Relaxed structures: Si0.9375Sn0.0625/Si0.75Ge0.25 on Si0.75Ge0.25(110)

Each layer is strained to the substrate's lattice, and an alloy is one quasirandom cell.

A superlattice of the two layers (Ge16Si108Sn4), relaxed in r2SCAN:
128
Lattice="7.7584 0 0 0 10.972 0 0 0 31.0603" pbc="T T T"
Si 1.93 4.124 0.941
Si 0.015 5.495 0.941
Si 5.831 4.144 1.012
Si 3.866 5.456 0.996
Si 1.932 9.585 0.997
Si 5.832 9.587 0.952
Si 3.878 10.919 1.014
Si 0.007 10.966 1.001
Si 5.824 8.113 2.776
Si 0.026 1.409 2.904
Si 3.86 1.413 2.858
Si 5.815 2.735 2.907
Si 1.948 2.775 2.86
Si 0.029 6.824 2.863
Si 3.858 6.827 2.906
Si 1.942 8.228 2.932
Si 0 5.378 4.707
Si 3.769 0.162 4.825
Si 1.963 4.088 4.827
Si 5.797 4.084 4.842
Sn 5.798 9.64 4.803
Si 1.972 9.654 4.838
Si 0.119 0.108 4.861
Si 3.881 5.492 4.862
Si 0.02 1.403 6.822
Si 3.864 1.41 6.82
Si 5.822 2.75 6.806
Si 1.94 2.775 6.813
Sn 0.02 6.845 6.778
Si 3.854 6.844 6.82
Si 2.058 8.348 6.797
Si 5.695 8.248 6.903
Si 0.004 0.008 8.746
Si 3.857 5.47 8.742
Si 3.877 0.034 8.764
Si 1.955 4.097 8.752
Si 5.801 4.096 8.761
Si 0.016 5.378 8.834
Si 1.959 9.636 8.762
Si 5.801 9.631 8.767
Si 5.82 8.132 10.575
Si 0.02 1.407 10.669
Si 3.863 1.412 10.667
Si 5.802 2.731 10.687
Si 1.958 2.758 10.663
Si 0.022 6.83 10.656
Si 3.862 6.836 10.661
Si 1.945 8.236 10.682
Si 7.756 5.404 12.517
Si 0.116 0.102 12.625
Si 3.771 0.132 12.609
Si 1.956 4.105 12.608
Si 5.801 4.098 12.613
Si 3.88 5.501 12.621
Si 1.963 9.643 12.606
Sn 5.806 9.625 12.624
Si 0.019 1.398 14.584
Si 3.858 1.409 14.585
Si 5.82 2.743 14.565
Si 1.936 2.762 14.57
Sn 0.02 6.851 14.596
Si 3.853 6.861 14.572
Si 2.055 8.354 14.576
Si 5.696 8.249 14.734
Si 0.003 0.012 16.517
Si 3.869 0.061 16.546
Si 5.79 4.037 16.547
Ge 3.886 5.49 16.538
Si 1.963 9.645 16.542
Ge 1.961 4.024 16.59
Si 5.788 9.667 16.573
Ge 7.739 5.378 16.689
Si 3.882 1.34 18.521
Si 7.748 1.349 18.48
Si 1.947 2.667 18.543
Si 5.802 2.705 18.488
Si 0.018 6.887 18.51
Si 3.857 6.865 18.494
Si 1.941 8.24 18.46
Ge 5.813 8.254 18.51
Si 1.949 4.089 20.423
Si 5.804 4.12 20.379
Ge 0.005 5.504 20.445
Si 3.869 5.462 20.385
Si 1.925 9.585 20.406
Si 3.875 10.914 20.409
Si 0.001 10.962 20.413
Si 5.83 9.616 20.466
Si 0.024 1.341 22.347
Si 1.917 2.722 22.334
Ge 5.839 2.744 22.345
Ge 3.88 6.873 22.329
Ge 3.85 1.331 22.354
Si 7.755 6.895 22.385
Si 1.916 8.253 22.359
Si 5.84 8.257 22.372
Ge 1.932 4.053 24.31
Si 5.825 4.082 24.329
Ge 3.896 5.475 24.327
Ge 7.74 5.5 24.32
Si 1.936 9.594 24.307
Si 5.821 9.621 24.286
Si 3.872 10.945 24.323
Si 0.007 10.971 24.3
Si 3.882 1.341 26.243
Si 7.756 1.349 26.246
Si 5.818 2.708 26.24
Si 0.025 6.881 26.25
Si 1.939 8.233 26.241
Ge 5.819 8.239 26.243
Si 1.94 2.684 26.269
Si 3.854 6.859 26.27
Si 5.8 4.103 28.14
Si 1.959 4.071 28.173
Ge 0.009 5.475 28.168
Si 3.871 5.454 28.157
Si 1.934 9.596 28.17
Si 5.826 9.624 28.186
Si 3.876 10.94 28.158
Si 0.005 10.967 28.179
Si 0.024 1.346 30.117
Ge 3.856 1.332 30.122
Si 1.922 2.733 30.109
Ge 5.84 2.751 30.118
Ge 3.883 6.856 30.109
Si 7.757 6.881 30.107
Si 1.92 8.245 30.109
Si 5.842 8.252 30.082
